Relaxed structures from a DFT study of the etch step (*NH)2(*O)Si(OH) + HF(g) → (*NH)(*O)SiF(OH) + *NH2 (HF breaking the Si-N back bond) on amorphous Si2N2O with 1.7 NH2, 3.4 OH and 3.4 NH per nm²

They can include metastable forms, forms that only their symmetry keeps from distorting, and reference structures, such as a clean host or a free molecule. Many lattices were held, and may come from another functional. Learned potentials proposed many of the starting structures, and made any amorphous part.

A slab (1 F, 25 H, 38 N, 18 O and 35 Si atoms), relaxed in r2SCAN+rVV10 with the first 43 atoms held:
117
Lattice="10.922 0 0 0.0679 10.7905 0 0 0 25" pbc="T T F"
H 0.708 9.594 6
H 10.115 7.177 6.79
N 0.896 10.101 6.853
H 7.609 5.787 6.981
H 4.85 7.588 7.139
H 3.106 3.447 7.18
H 0.412 4.178 7.151
H 6.426 8.573 7.28
H 3.903 5.499 7.486
H 7.761 3.693 7.649
O 9.733 1.228 7.785
H 4.053 0.94 7.923
N 7.094 8.241 7.956
Si 10.594 10.637 7.956
N 2.712 3.195 8.079
Si 4.576 6.609 8.206
Si 7.427 6.565 8.23
Si 10.137 7.73 8.165
N 9.49 9.339 8.226
N 7.232 0.273 8.261
Si 1.631 9.395 8.302
H 3.095 9.39 8.338
N 7.762 3.069 8.437
Si 1.142 3.917 8.402
H 6.286 0.528 8.525
Si 8.35 1.501 8.583
N 0.922 7.84 8.628
Si 3.59 1.934 8.909
Si 7.85 9.495 8.861
N 6.018 6.035 9.082
N 8.939 6.819 9.06
N 0.775 10.541 9.269
N 3.588 7.161 9.469
O 0.424 2.97 9.571
N 1.164 5.246 9.554
Si 1.85 6.815 9.665
O 4.874 2.335 9.835
O 2.588 1.441 10.069
Si 8.107 3.356 10.133
N 8.503 1.684 10.305
N 9.365 4.446 10.44
Si 9.002 6.091 10.548
Si 0.161 4.258 10.594
Si 1.459 0.44 10.605
N 7.646 9.659 10.611
Si 6.164 5.466 10.731
N 6.688 3.828 10.954
Si 3.834 7.176 11.186
Si 7.758 0.54 11.255
Si 5.562 2.57 11.291
O 10.34 6.602 11.291
N 2.102 7.253 11.347
O 2.454 10.035 11.263
N 7.526 6.307 11.391
O 4.798 5.893 11.499
N 0.431 1.042 11.882
N 6.262 1.114 11.972
O 4.389 8.373 12.137
Si 1.807 8.782 12.059
N 0.136 9.11 12.061
O 4.572 3.384 12.269
N 0.423 4.019 12.331
Si 7.954 9.213 12.323
Si 10.42 7.647 12.542
N 8.796 10.73 12.53
Si 10.461 10.613 12.67
Si 0.842 2.41 12.864
Si 8.002 6.42 13.036
N 8.825 7.918 12.966
N 2.454 2.232 13.331
N 6.635 9.334 13.425
Si 5.928 0.183 13.463
Si 3.704 3.355 13.607
Si 10.739 5.089 13.692
N 0.356 6.749 13.701
N 2.307 8.684 13.709
Si 3.986 8.974 13.656
N 4.314 10.674 13.75
N 8.986 5.164 13.769
O 3.225 4.802 14.156
O 10.924 2.147 14.278
N 6.87 6.457 14.29
O 10.721 10.471 14.295
Si 3.259 1.123 14.415
O 6.643 0.998 14.698
Si 6.443 8.103 14.712
N 4.405 2.383 14.828
O 6.738 3.727 14.8
Si 1.365 7.693 14.765
N 4.769 8.201 14.945
Si 7.683 5.042 14.98
Si 0.348 0.855 15.232
N 0.61 4.567 15.161
H 0.453 3.574 15.317
Si 6.027 2.361 15.355
H 4.243 7.459 15.401
N 2.028 0.657 15.511
Si 2.276 5.03 15.47
H 10.744 9.084 15.516
N 2.329 6.695 15.774
O 0.488 8.489 15.889
O 7.347 8.552 16.002
H 2.306 10.739 16.207
H 0.096 5.116 16.546
N 8.107 5.156 16.609
H 7.65 7.825 16.557
H 9.568 0.878 16.667
O 10.528 0.948 16.665
O 2.8 4.158 16.74
H 2.136 6.917 16.748
H 8.975 5.568 16.928
N 6.321 2.257 17.035
H 7.873 4.355 17.185
H 6.348 1.324 17.425
H 2.185 4.097 17.479
F 10.898 5.395 17.488
H 5.772 2.856 17.639

A slab (1 F, 25 H, 38 N, 18 O and 35 Si atoms), relaxed in r2SCAN+rVV10 with the first 43 atoms held:
117
Lattice="10.922 0 0 0.0679 10.7905 0 0 0 25" pbc="T T F"
H 0.708 9.594 6
H 10.115 7.177 6.79
N 0.896 10.101 6.853
H 7.609 5.787 6.981
H 4.85 7.588 7.139
H 3.106 3.447 7.18
H 0.412 4.178 7.151
H 6.426 8.573 7.28
H 3.903 5.499 7.486
H 7.761 3.693 7.649
O 9.733 1.228 7.785
H 4.053 0.94 7.923
N 7.094 8.241 7.956
Si 10.594 10.637 7.956
N 2.712 3.195 8.079
Si 4.576 6.609 8.206
Si 7.427 6.565 8.23
Si 10.137 7.73 8.165
N 9.49 9.339 8.226
N 7.232 0.273 8.261
Si 1.631 9.395 8.302
H 3.095 9.39 8.338
N 7.762 3.069 8.437
Si 1.142 3.917 8.402
H 6.286 0.528 8.525
Si 8.35 1.501 8.583
N 0.922 7.84 8.628
Si 3.59 1.934 8.909
Si 7.85 9.495 8.861
N 6.018 6.035 9.082
N 8.939 6.819 9.06
N 0.775 10.541 9.269
N 3.588 7.161 9.469
O 0.424 2.97 9.571
N 1.164 5.246 9.554
Si 1.85 6.815 9.665
O 4.874 2.335 9.835
O 2.588 1.441 10.069
Si 8.107 3.356 10.133
N 8.503 1.684 10.305
N 9.365 4.446 10.44
Si 9.002 6.091 10.548
Si 0.161 4.258 10.594
Si 1.465 0.43 10.613
N 7.657 9.663 10.613
Si 6.156 5.46 10.716
N 6.688 3.829 10.953
Si 3.836 7.165 11.188
Si 7.775 0.539 11.259
Si 5.573 2.563 11.286
N 7.505 6.333 11.342
O 10.332 6.604 11.302
O 2.446 10.009 11.269
N 2.103 7.235 11.352
O 4.787 5.872 11.489
N 0.463 1.025 11.915
N 6.275 1.111 11.966
O 4.403 8.353 12.15
Si 1.802 8.755 12.07
N 0.136 9.084 12.103
O 4.589 3.354 12.282
N 0.388 4.011 12.346
Si 7.96 9.219 12.323
N 8.812 10.73 12.536
Si 10.409 7.619 12.58
Si 10.476 10.599 12.7
Si 0.839 2.421 12.888
Si 7.942 6.435 12.982
N 8.806 7.913 12.97
Si 5.917 0.185 13.446
N 2.452 2.305 13.375
N 6.63 9.341 13.417
Si 3.742 3.377 13.631
Si 3.988 8.994 13.649
Si 10.638 5.042 13.721
N 8.889 5.159 13.669
N 0.331 6.694 13.736
N 2.325 8.62 13.718
N 4.288 10.707 13.703
O 3.462 4.883 14.187
N 6.784 6.46 14.21
O 10.917 2.127 14.282
O 10.72 10.441 14.331
Si 3.25 1.148 14.418
O 6.624 0.987 14.694
Si 6.449 8.105 14.705
O 6.733 3.714 14.805
Si 1.403 7.593 14.762
N 4.399 2.395 14.876
Si 7.628 5.066 14.908
N 4.793 8.319 14.98
Si 0.346 0.85 15.24
N 0.148 4.555 15.293
Si 6.034 2.35 15.368
N 2.029 0.636 15.499
H 10.835 9.022 15.544
H 0.207 3.606 15.609
H 4.278 7.702 15.589
Si 3.349 5.278 15.749
H 0.73 5.18 15.827
N 2.369 6.653 15.848
O 0.566 8.409 15.913
O 7.37 8.416 16.02
H 2.302 10.652 16.124
O 4.843 5.489 16.387
H 7.81 7.624 16.368
N 8.222 5.348 16.486
H 9.24 5.293 16.501
H 9.571 0.872 16.67
O 10.532 0.945 16.679
F 2.686 4.147 16.659
H 2.147 6.955 16.792
N 6.358 2.218 17.041
H 7.859 4.738 17.209
H 4.891 5.634 17.335
H 6.374 1.278 17.414
H 5.837 2.816 17.668

A slab (1 F, 25 H, 38 N, 18 O and 35 Si atoms), relaxed in r2SCAN+rVV10 with the first 43 atoms held:
117
Lattice="10.922 0 0 0.0679 10.7905 0 0 0 25" pbc="T T F"
H 0.708 9.594 6
H 10.115 7.177 6.79
N 0.896 10.101 6.853
H 7.609 5.787 6.981
H 4.85 7.588 7.139
H 3.106 3.447 7.18
H 0.412 4.178 7.151
H 6.426 8.573 7.28
H 3.903 5.499 7.486
H 7.761 3.693 7.649
O 9.733 1.228 7.785
H 4.053 0.94 7.923
N 7.094 8.241 7.956
Si 10.594 10.637 7.956
N 2.712 3.195 8.079
Si 4.576 6.609 8.206
Si 7.427 6.565 8.23
Si 10.137 7.73 8.165
N 9.49 9.339 8.226
N 7.232 0.273 8.261
Si 1.631 9.395 8.302
H 3.095 9.39 8.338
N 7.762 3.069 8.437
Si 1.142 3.917 8.402
H 6.286 0.528 8.525
Si 8.35 1.501 8.583
N 0.922 7.84 8.628
Si 3.59 1.934 8.909
Si 7.85 9.495 8.861
N 6.018 6.035 9.082
N 8.939 6.819 9.06
N 0.775 10.541 9.269
N 3.588 7.161 9.469
O 0.424 2.97 9.571
N 1.164 5.246 9.554
Si 1.85 6.815 9.665
O 4.874 2.335 9.835
O 2.588 1.441 10.069
Si 8.107 3.356 10.133
N 8.503 1.684 10.305
N 9.365 4.446 10.44
Si 9.002 6.091 10.548
Si 0.161 4.258 10.594
Si 1.457 0.441 10.606
N 7.65 9.656 10.61
Si 6.164 5.466 10.731
N 6.688 3.828 10.954
Si 3.834 7.174 11.188
Si 7.763 0.536 11.251
Si 5.571 2.563 11.285
O 10.337 6.602 11.296
N 2.102 7.253 11.347
O 2.45 10.036 11.269
N 7.525 6.307 11.393
O 4.795 5.887 11.498
N 0.422 1.042 11.878
N 6.264 1.106 11.961
O 4.394 8.374 12.135
Si 1.805 8.779 12.062
N 0.134 9.107 12.065
O 4.588 3.359 12.279
N 0.414 4.021 12.332
Si 7.953 9.213 12.324
N 8.794 10.73 12.531
Si 10.42 7.644 12.552
Si 10.46 10.611 12.67
Si 0.824 2.412 12.862
Si 7.999 6.421 13.039
N 8.823 7.92 12.971
N 2.441 2.225 13.313
Si 5.92 0.184 13.449
N 6.63 9.341 13.422
Si 3.673 3.365 13.578
Si 10.733 5.085 13.706
N 0.354 6.748 13.712
N 2.312 8.676 13.709
Si 3.987 8.978 13.654
N 4.305 10.687 13.742
N 8.976 5.164 13.777
O 3.17 4.823 14.06
O 10.911 2.155 14.274
N 6.864 6.468 14.29
O 10.72 10.473 14.294
Si 3.236 1.123 14.404
O 6.599 1.022 14.687
Si 6.443 8.113 14.716
O 6.7 3.745 14.783
Si 1.378 7.685 14.776
N 4.348 2.423 14.868
N 4.77 8.22 14.95
Si 7.664 5.049 14.983
Si 0.33 0.866 15.231
N 0.607 4.582 15.178
Si 6.002 2.384 15.351
H 0.414 3.618 15.426
Si 2.289 5.021 15.44
H 4.24 7.487 15.419
N 2.014 0.67 15.511
H 10.782 9.099 15.516
N 2.347 6.679 15.779
O 0.527 8.509 15.894
O 7.351 8.574 15.996
H 2.285 10.742 16.199
H 3.371 3.357 16.375
H 0.046 5.335 16.495
H 7.688 7.86 16.549
N 8.067 5.141 16.614
H 9.55 0.858 16.667
O 10.508 0.95 16.661
O 2.863 4.135 16.667
H 2.135 6.881 16.754
H 8.929 5.57 16.94
N 6.31 2.275 17.025
H 7.849 4.327 17.176
F 10.723 5.789 17.329
H 6.305 1.353 17.438
H 5.883 2.938 17.658

A slab (1 F, 25 H, 38 N, 18 O and 35 Si atoms), relaxed in r2SCAN+rVV10 with the first 43 atoms held:
117
Lattice="10.922 0 0 0.0679 10.7905 0 0 0 25" pbc="T T F"
H 0.708 9.594 6
H 10.115 7.177 6.79
N 0.896 10.101 6.853
H 7.609 5.787 6.981
H 4.85 7.588 7.139
H 3.106 3.447 7.18
H 0.412 4.178 7.151
H 6.426 8.573 7.28
H 3.903 5.499 7.486
H 7.761 3.693 7.649
O 9.733 1.228 7.785
H 4.053 0.94 7.923
N 7.094 8.241 7.956
Si 10.594 10.637 7.956
N 2.712 3.195 8.079
Si 4.576 6.609 8.206
Si 7.427 6.565 8.23
Si 10.137 7.73 8.165
N 9.49 9.339 8.226
N 7.232 0.273 8.261
Si 1.631 9.395 8.302
H 3.095 9.39 8.338
N 7.762 3.069 8.437
Si 1.142 3.917 8.402
H 6.286 0.528 8.525
Si 8.35 1.501 8.583
N 0.922 7.84 8.628
Si 3.59 1.934 8.909
Si 7.85 9.495 8.861
N 6.018 6.035 9.082
N 8.939 6.819 9.06
N 0.775 10.541 9.269
N 3.588 7.161 9.469
O 0.424 2.97 9.571
N 1.164 5.246 9.554
Si 1.85 6.815 9.665
O 4.874 2.335 9.835
O 2.588 1.441 10.069
Si 8.107 3.356 10.133
N 8.503 1.684 10.305
N 9.365 4.446 10.44
Si 9.002 6.091 10.548
Si 0.161 4.258 10.594
Si 1.453 0.445 10.606
N 7.647 9.651 10.601
Si 6.162 5.463 10.729
N 6.687 3.827 10.955
Si 7.757 0.533 11.243
Si 3.829 7.165 11.188
Si 5.57 2.561 11.284
O 10.326 6.59 11.326
N 2.098 7.249 11.349
O 2.446 10.039 11.269
N 7.524 6.309 11.387
O 4.79 5.877 11.495
N 0.407 1.048 11.865
N 6.255 1.097 11.943
N 0.125 9.101 12.037
O 4.384 8.359 12.142
Si 1.796 8.781 12.056
O 4.59 3.344 12.291
N 0.41 4.016 12.345
Si 7.947 9.21 12.309
N 8.785 10.726 12.521
Si 10.413 7.654 12.569
Si 10.453 10.608 12.652
Si 0.814 2.397 12.878
Si 7.989 6.425 13.033
N 8.813 7.925 12.985
N 2.437 2.187 13.307
Si 5.914 0.177 13.432
N 6.613 9.331 13.388
Si 3.662 3.325 13.582
Si 10.723 5.092 13.704
N 0.346 6.764 13.741
N 2.304 8.693 13.709
Si 3.984 8.974 13.655
N 4.305 10.676 13.739
N 8.97 5.178 13.785
O 3.13 4.774 14.054
O 10.932 2.137 14.305
N 6.834 6.46 14.263
O 10.721 10.451 14.253
Si 3.223 1.094 14.411
O 6.592 1.024 14.659
O 6.713 3.715 14.699
Si 6.43 8.109 14.694
Si 1.399 7.7 14.779
N 4.332 2.395 14.884
Si 7.641 5.032 14.957
N 4.765 8.219 14.963
Si 0.322 0.8 15.227
N 0.56 4.609 15.21
Si 5.992 2.392 15.325
Si 2.269 4.989 15.439
H 4.254 7.434 15.364
N 2.009 0.622 15.515
H 0.335 3.656 15.483
N 2.378 6.648 15.732
O 0.627 8.602 15.913
H 8.244 8.649 15.856
O 7.296 8.561 16.007
H 2.276 10.659 16.165
H 10.897 5.537 16.287
H 3.419 3.393 16.433
H 9.543 0.68 16.635
N 8.077 5.008 16.581
H 0.192 8.012 16.55
O 10.481 0.89 16.652
O 2.809 4.11 16.681
H 2.365 6.904 16.713
N 6.19 2.452 17.017
H 8.766 5.649 16.953
F 10.587 6.221 16.971
H 7.363 4.775 17.257
H 7.131 2.577 17.368
H 5.706 1.767 17.582

A slab (1 F, 25 H, 38 N, 18 O and 35 Si atoms), relaxed in r2SCAN+rVV10 with the first 43 atoms held:
117
Lattice="10.922 0 0 0.0679 10.7905 0 0 0 25" pbc="T T F"
H 0.708 9.594 6
H 10.115 7.177 6.79
N 0.896 10.101 6.853
H 7.609 5.787 6.981
H 4.85 7.588 7.139
H 3.106 3.447 7.18
H 0.412 4.178 7.151
H 6.426 8.573 7.28
H 3.903 5.499 7.486
H 7.761 3.693 7.649
O 9.733 1.228 7.785
H 4.053 0.94 7.923
N 7.094 8.241 7.956
Si 10.594 10.637 7.956
N 2.712 3.195 8.079
Si 4.576 6.609 8.206
Si 7.427 6.565 8.23
Si 10.137 7.73 8.165
N 9.49 9.339 8.226
N 7.232 0.273 8.261
Si 1.631 9.395 8.302
H 3.095 9.39 8.338
N 7.762 3.069 8.437
Si 1.142 3.917 8.402
H 6.286 0.528 8.525
Si 8.35 1.501 8.583
N 0.922 7.84 8.628
Si 3.59 1.934 8.909
Si 7.85 9.495 8.861
N 6.018 6.035 9.082
N 8.939 6.819 9.06
N 0.775 10.541 9.269
N 3.588 7.161 9.469
O 0.424 2.97 9.571
N 1.164 5.246 9.554
Si 1.85 6.815 9.665
O 4.874 2.335 9.835
O 2.588 1.441 10.069
Si 8.107 3.356 10.133
N 8.503 1.684 10.305
N 9.365 4.446 10.44
Si 9.002 6.091 10.548
Si 0.161 4.258 10.594
Si 1.463 0.43 10.615
N 7.655 9.667 10.614
Si 6.155 5.459 10.714
N 6.69 3.83 10.952
Si 3.836 7.162 11.188
Si 7.775 0.542 11.261
Si 5.574 2.565 11.284
N 7.502 6.338 11.333
O 10.329 6.603 11.311
O 2.443 10.011 11.277
N 2.104 7.235 11.352
O 4.785 5.866 11.485
N 0.446 1.019 11.91
N 6.281 1.121 11.976
O 4.414 8.345 12.147
Si 1.804 8.752 12.079
N 0.139 9.081 12.118
O 4.579 3.362 12.263
Si 7.958 9.224 12.325
N 0.379 4.008 12.351
N 8.81 10.732 12.538
Si 10.408 7.617 12.593
Si 10.471 10.594 12.709
Si 0.824 2.413 12.879
Si 7.931 6.445 12.971
N 8.802 7.916 12.969
N 2.443 2.28 13.328
N 6.634 9.35 13.422
Si 5.923 0.191 13.456
Si 3.701 3.381 13.589
Si 4.005 8.982 13.649
Si 10.628 5.045 13.725
N 8.885 5.176 13.656
N 2.34 8.606 13.721
N 4.296 10.697 13.688
N 0.333 6.693 13.751
O 3.371 4.868 14.145
N 6.762 6.46 14.19
O 10.933 2.124 14.294
O 10.705 10.439 14.344
Si 3.25 1.137 14.373
O 6.589 1.007 14.723
O 6.795 3.696 14.739
Si 6.459 8.11 14.708
N 4.373 2.408 14.837
Si 1.431 7.57 14.772
Si 7.63 5.086 14.885
N 4.804 8.32 14.993
Si 0.358 0.838 15.237
Si 5.999 2.402 15.323
N 0.076 4.553 15.315
N 2.048 0.592 15.46
H 0.23 3.597 15.573
H 4.298 7.67 15.578
H 10.854 8.991 15.573
Si 3.305 5.193 15.741
H 0.661 5.181 15.845
N 2.411 6.626 15.847
O 0.621 8.41 15.929
H 2.308 10.506 15.938
O 7.404 8.4 16.002
H 7.89 7.614 16.301
F 2.548 4.026 16.534
O 4.741 5.318 16.487
N 8.201 5.423 16.459
H 9.168 5.148 16.605
O 10.514 0.95 16.664
H 5.106 4.481 16.841
H 2.264 6.965 16.793
N 6.069 2.599 17.034
H 7.62 5.218 17.26
H 0.156 1.027 17.436
H 6.998 2.608 17.44
H 5.492 1.966 17.576
